Relaxed structures from a DFT study of CHC(CH)N adsorbed on Si-terminated CoSi2(111)

They can include metastable forms and reference structures, such as a clean host or a free molecule. Learned potentials proposed many of the starting structures, and made any amorphous part.

A slab (C3Co36H2NSi72), relaxed in rev-vdW-DF2 with the first 54 atoms held:
114
Lattice="11.3475 0 0 -5.6737 9.8272 0 0 0 27.5" pbc="T T F"
Si 0 2.184 6
Si 3.783 2.184 6
Si 7.565 2.184 6
Si -1.891 5.46 6
Si 1.891 5.46 6
Si 5.674 5.46 6
Si -3.782 8.735 6
Si 0 8.735 6
Si 3.783 8.735 6
Co 1.891 1.092 6.772
Co 5.674 1.092 6.772
Co 9.456 1.092 6.772
Co 0 4.368 6.772
Co 3.783 4.368 6.772
Co 7.565 4.368 6.772
Co -1.891 7.643 6.772
Co 1.891 7.643 6.772
Co 5.674 7.643 6.772
Si 0 0 7.544
Si 3.783 0 7.544
Si 7.565 0 7.544
Si -1.891 3.276 7.544
Si 1.891 3.276 7.544
Si 5.674 3.276 7.544
Si -3.783 6.552 7.544
Si 0 6.552 7.544
Si 3.783 6.552 7.544
Si 1.891 1.092 9.088
Si 5.674 1.092 9.088
Si 9.456 1.092 9.088
Si 0 4.368 9.088
Si 3.783 4.368 9.088
Si 7.565 4.368 9.088
Si -1.891 7.643 9.088
Si 1.891 7.643 9.088
Si 5.674 7.643 9.088
Co 0 0 9.861
Co 3.783 0 9.861
Co 7.565 0 9.861
Co -1.891 3.276 9.861
Co 1.891 3.276 9.861
Co 5.674 3.276 9.861
Co -3.783 6.552 9.861
Co 0 6.552 9.861
Co 3.783 6.552 9.861
Si 0 2.184 10.633
Si 3.783 2.184 10.633
Si 7.565 2.184 10.633
Si -1.891 5.46 10.633
Si 1.891 5.46 10.633
Si 5.674 5.46 10.633
Si -3.782 8.735 10.633
Si 0 8.735 10.633
Si 3.783 8.735 10.633
Si 1.916 3.246 12.191
Si -1.855 3.254 12.193
Si 5.69 3.274 12.196
Si -3.754 6.537 12.182
Si 0.023 6.545 12.188
Si 3.819 6.54 12.192
Si -5.642 9.8 12.182
Si -1.875 9.807 12.179
Si 1.917 9.808 12.194
Co 3.8 2.159 12.948
Co 7.581 2.174 12.918
Co -1.865 5.445 12.934
Co 1.916 5.443 12.915
Co -3.761 8.711 12.942
Co 0.017 8.73 12.948
Co 3.812 8.72 12.948
Co 0.031 2.147 12.961
Co 5.704 5.464 12.968
Si 5.69 1.082 13.713
Si 9.465 1.083 13.702
Si 0.025 4.346 13.693
Si 3.801 4.355 13.699
Si 7.588 4.359 13.708
Si -1.866 7.629 13.732
Si 1.907 7.63 13.697
Si 1.917 1.066 13.752
Si 5.686 7.643 13.766
Si 7.568 2.191 15.219
Si -1.835 5.446 15.231
Si 1.911 5.442 15.217
Si -3.751 8.713 15.188
Si 0.035 2.13 15.282
Si 3.774 2.167 15.259
Si 5.697 5.487 15.29
Si -0.009 8.731 15.269
Si 3.786 8.719 15.254
Co 5.698 1.1 16.023
Co 9.426 1.108 16.001
Co 0.028 4.33 15.994
Co 3.807 4.356 15.999
Co 7.583 4.36 16.016
Co 1.895 7.633 15.999
Co 1.949 1.014 16.116
Co -1.882 7.607 16.094
Co 5.656 7.699 16.136
Si -1.883 3.281 16.665
Si 1.917 3.289 16.655
Si 5.692 3.275 16.672
Si -3.704 6.448 16.735
Si 0.048 6.497 16.653
Si 3.732 6.518 16.672
Si 1.893 9.818 16.659
Si 11.194 0.075 16.818
Si 3.915 0.052 16.853
N 6.799 7.61 17.766
C 1.279 0.165 17.979
C -2.307 8.535 17.999
C -3.799 8.665 18.082
H 1.516 0.907 18.747
H -1.753 8.071 18.821

A slab (C3Co36H2NSi72), relaxed in rev-vdW-DF2 with the first 54 atoms held:
114
Lattice="11.3475 0 0 -5.6737 9.8272 0 0 0 27.5" pbc="T T F"
Si 0 2.184 6
Si 3.783 2.184 6
Si 7.565 2.184 6
Si -1.891 5.46 6
Si 1.891 5.46 6
Si 5.674 5.46 6
Si -3.782 8.735 6
Si 0 8.735 6
Si 3.783 8.735 6
Co 1.891 1.092 6.772
Co 5.674 1.092 6.772
Co 9.456 1.092 6.772
Co 0 4.368 6.772
Co 3.783 4.368 6.772
Co 7.565 4.368 6.772
Co -1.891 7.643 6.772
Co 1.891 7.643 6.772
Co 5.674 7.643 6.772
Si 0 0 7.544
Si 3.783 0 7.544
Si 7.565 0 7.544
Si -1.891 3.276 7.544
Si 1.891 3.276 7.544
Si 5.674 3.276 7.544
Si -3.783 6.552 7.544
Si 0 6.552 7.544
Si 3.783 6.552 7.544
Si 1.891 1.092 9.088
Si 5.674 1.092 9.088
Si 9.456 1.092 9.088
Si 0 4.368 9.088
Si 3.783 4.368 9.088
Si 7.565 4.368 9.088
Si -1.891 7.643 9.088
Si 1.891 7.643 9.088
Si 5.674 7.643 9.088
Co 0 0 9.861
Co 3.783 0 9.861
Co 7.565 0 9.861
Co -1.891 3.276 9.861
Co 1.891 3.276 9.861
Co 5.674 3.276 9.861
Co -3.783 6.552 9.861
Co 0 6.552 9.861
Co 3.783 6.552 9.861
Si 0 2.184 10.633
Si 3.783 2.184 10.633
Si 7.565 2.184 10.633
Si -1.891 5.46 10.633
Si 1.891 5.46 10.633
Si 5.674 5.46 10.633
Si -3.782 8.735 10.633
Si 0 8.735 10.633
Si 3.783 8.735 10.633
Si 0.015 0.009 12.185
Si -1.868 3.26 12.182
Si 1.91 3.273 12.177
Si 5.691 3.268 12.189
Si -3.748 6.532 12.194
Si 0.015 6.536 12.183
Si 3.782 6.549 12.189
Si -1.884 9.823 12.187
Si 1.903 9.82 12.18
Co 3.791 2.183 12.933
Co 7.584 2.173 12.95
Co 5.683 5.46 12.915
Co -3.776 8.726 12.932
Co 0.007 8.733 12.923
Co 3.798 8.739 12.946
Co 0.028 2.195 12.973
Co -1.855 5.427 12.978
Co 1.894 5.448 12.953
Si 1.919 1.079 13.72
Si 5.667 1.094 13.71
Si 9.44 1.075 13.725
Si 3.794 4.364 13.714
Si 7.566 4.361 13.691
Si -1.877 7.637 13.7
Si 5.679 7.638 13.714
Si 1.894 7.65 13.704
Si 0.025 4.366 13.787
Si -0.057 2.11 15.17
Si 1.909 5.482 15.234
Si 5.673 5.454 15.209
Si -3.768 8.71 15.232
Si 0 8.746 15.22
Si 3.766 2.194 15.261
Si 7.574 2.15 15.25
Si -1.845 5.448 15.284
Si 3.785 8.763 15.258
Co 1.855 1.014 16.036
Co 5.67 1.093 16.014
Co 3.823 4.396 16.041
Co 7.538 4.389 15.987
Co -1.885 7.62 16.002
Co 1.897 7.649 16.009
Co 5.677 7.605 16.028
Co 9.53 1.1 16.142
Co 0.036 4.358 16.225
Si 5.693 3.269 16.646
N 0.986 2.605 16.721
Si 9.264 3.32 16.71
Si -3.779 6.556 16.674
Si 0 6.632 16.672
Si 3.789 6.595 16.671
Si 5.668 9.692 16.732
Si -1.906 9.796 16.663
Si 1.879 9.816 16.693
Si 2.154 3.905 17.275
C 0.027 2.928 17.756
C -1.237 2.176 17.891
C 0.617 4.097 18.332
H 9.777 1.88 18.888
H 0.221 4.656 19.179
